Relaxed point defects in FeAl (Imma)

Each is one defect in a periodic cell, named by the atoms that it adds and removes. Nearby atoms may have rearranged, and its site needn't be the most stable one. Unless it was free, the lattice is the bulk crystal's, which may come from another functional.

One Fe vacancy (Al32Fe31, net moment 2.7 μB), relaxed in r2SCAN:
63
Lattice="-3.9228 -3.106 -8.162 4.0862 3.106 -8.243 8.009 -6.212 -0.081" pbc="T T T"
Al 6.209 -3.911 -15.364
Al 2.079 -0.699 -15.303
Al 8.142 -3.971 -13.518
Al 4.134 -3.847 -13.462
Al 0.131 -0.695 -13.442
Fe 6.084 -5.434 -13.253
Fe 6.17 -2.347 -13.268
Fe 2.101 -2.307 -13.24
Fe 2.174 0.771 -13.173
Fe 6.113 -6.993 -11.451
Fe 2.113 -3.878 -11.413
Fe 6.113 -3.894 -11.431
Fe 2.133 -0.783 -11.382
Al 8.11 -2.343 -11.297
Al 4.105 -5.439 -11.247
Al 8.123 -5.442 -11.25
Al 0.12 -2.316 -11.211
Al 4.115 -2.335 -11.22
Al 4.121 0.782 -11.243
Al 6.098 -2.333 -9.378
Al 2.108 -5.454 -9.332
Al 6.087 -5.476 -9.349
Al -1.884 -2.328 -9.319
Al 2.11 -2.338 -9.333
Al 2.117 0.797 -9.318
Fe 4.102 -3.903 -9.152
Fe 8.081 -3.891 -9.184
Fe 4.103 -0.762 -9.155
Fe 8.073 -0.769 -9.193
Fe 4.081 -7.016 -9.106
Fe 0.112 -3.883 -9.116
Fe 0.116 -0.775 -9.107
Fe 4.082 2.367 -9.105
Fe 8.069 -5.441 -7.365
Fe 8.129 -2.326 -7.355
Fe 0.057 -5.428 -7.294
Fe 4.084 -5.427 -7.304
Fe 0.034 -2.332 -7.283
Fe 4.065 -2.331 -7.342
Fe 4.076 0.768 -7.314
Al 10.132 -3.839 -7.205
Al 6.08 -0.793 -7.152
Al 6.002 -7.074 -7.139
Al 2.057 -3.88 -7.104
Al 6.083 -3.86 -7.148
Al 2.056 -0.789 -7.107
Al 8.056 -3.919 -5.293
Al 4.062 -3.848 -5.254
Al 4.059 -0.805 -5.26
Al 0.057 -3.905 -5.214
Al 0.056 -0.753 -5.209
Fe 6.02 -5.459 -5.087
Fe 6.081 -2.324 -5.07
Fe 2.036 -2.331 -5.025
Fe 2.081 0.794 -5.05
Fe 6.028 -3.884 -3.264
Fe 6.045 -6.983 -3.233
Fe 2.035 -3.883 -3.201
Fe 2.033 -0.758 -3.222
Al 8.027 -5.431 -3.027
Al 4.025 -2.321 -3.013
Al 5.987 -5.426 -1.201
Al 2.001 -2.288 -1.115

One Al vacancy (Al31Fe32, net moment 0.1 μB), relaxed in r2SCAN:
63
Lattice="-3.9228 -3.106 -8.162 4.0862 3.106 -8.243 8.009 -6.212 -0.081" pbc="T T T"
Al 6.156 -3.977 -15.331
Al 2.159 -0.804 -15.316
Al 4.206 -3.974 -13.478
Al 8.066 -4.006 -13.432
Al 0.059 -0.675 -13.36
Fe 6.126 -2.33 -13.307
Fe 2.115 0.773 -13.274
Fe 2.134 -2.328 -13.236
Fe 6.137 -6.933 -11.507
Fe 6.139 -3.949 -11.502
Fe 2.084 -3.876 -11.415
Fe 2.134 -0.776 -11.423
Al 4.132 -2.383 -11.256
Al 8.094 -2.373 -11.308
Fe 8.098 -5.45 -11.25
Al 4.065 -5.437 -11.206
Al 0.093 -2.287 -11.21
Al 4.115 0.778 -11.243
Al 6.12 -5.445 -9.434
Al 2.104 -2.338 -9.356
Al 6.088 -2.35 -9.37
Al 2.091 0.789 -9.353
Al 2.071 -5.451 -9.316
Fe 8.095 -3.92 -9.256
Al -1.904 -2.315 -9.291
Fe 4.096 -6.978 -9.16
Fe 4.092 -0.768 -9.161
Fe 8.07 -0.779 -9.241
Fe 4.096 2.338 -9.187
Fe 0.086 -3.877 -9.121
Fe 4.09 -3.914 -9.131
Fe 0.105 -0.744 -9.14
Fe 4.126 -8.546 -7.37
Fe 8.111 -5.409 -7.358
Fe 8.033 -2.328 -7.443
Fe 0.104 -5.463 -7.3
Fe 4.041 -5.473 -7.298
Fe 0.045 -2.332 -7.299
Fe 4.082 -2.325 -7.341
Fe 4.051 0.811 -7.332
Al 6.079 -6.954 -7.157
Al 6.065 -3.91 -7.159
Al 10.077 -3.804 -7.188
Al 6.067 -0.758 -7.159
Al 2.065 -3.855 -7.112
Al 2.063 -0.796 -7.125
Al 4.06 -3.871 -5.257
Al 8.131 -3.789 -5.318
Al 4.061 -0.772 -5.264
Al 0.048 -3.871 -5.222
Al 0.045 -0.79 -5.225
Fe 6.046 -5.439 -5.079
Fe 6.078 -2.328 -5.082
Fe 2.034 0.776 -5.074
Fe 2.056 -2.326 -5.029
Fe 6.048 -6.994 -3.269
Fe 6 -3.888 -3.26
Fe 2.03 -3.898 -3.217
Fe 2.026 -0.752 -3.224
Al 8.05 -5.384 -3.106
Al 4.014 -2.316 -3.039
Al 6.011 -5.429 -1.203
Al 2.013 -2.319 -1.153
